Relaxed point defects in CaSm4Pd2Sb (I4/mcm)

Each is one defect in a periodic cell, named by the atoms that it adds and removes. Nearby atoms may have rearranged, and its site needn't be the most stable one. Unless it was free, the lattice is the bulk crystal's, which may come from another functional.

One interstitial H atom (Ca2HPd4Sb2Sm8), relaxed in r2SCAN with the lattice free:
17
Lattice="-7.9098 0 0 0 -7.9098 0 11.8647 11.8647 6.912" pbc="T T T"
Pd -6.938 -5.002 0.018
Ca -4.027 -3.959 0.006
Pd -1.115 -2.916 0.018
Ca -0.072 -0.004 0.006
Sm 1.168 -2.719 1.969
Sm -2.799 -1.232 1.952
Sm 2.655 1.224 1.952
Sm -1.312 2.711 1.969
Sb -0.072 -0.004 3.462
H -0.072 3.951 3.462
Sb 3.883 3.951 3.462
Sm 5.111 1.224 4.972
Sm 1.168 2.71 4.955
Sm 6.598 5.191 4.955
Sm 2.655 6.678 4.972
Pd 8.881 4.994 6.906
Pd 6.795 10.817 6.906
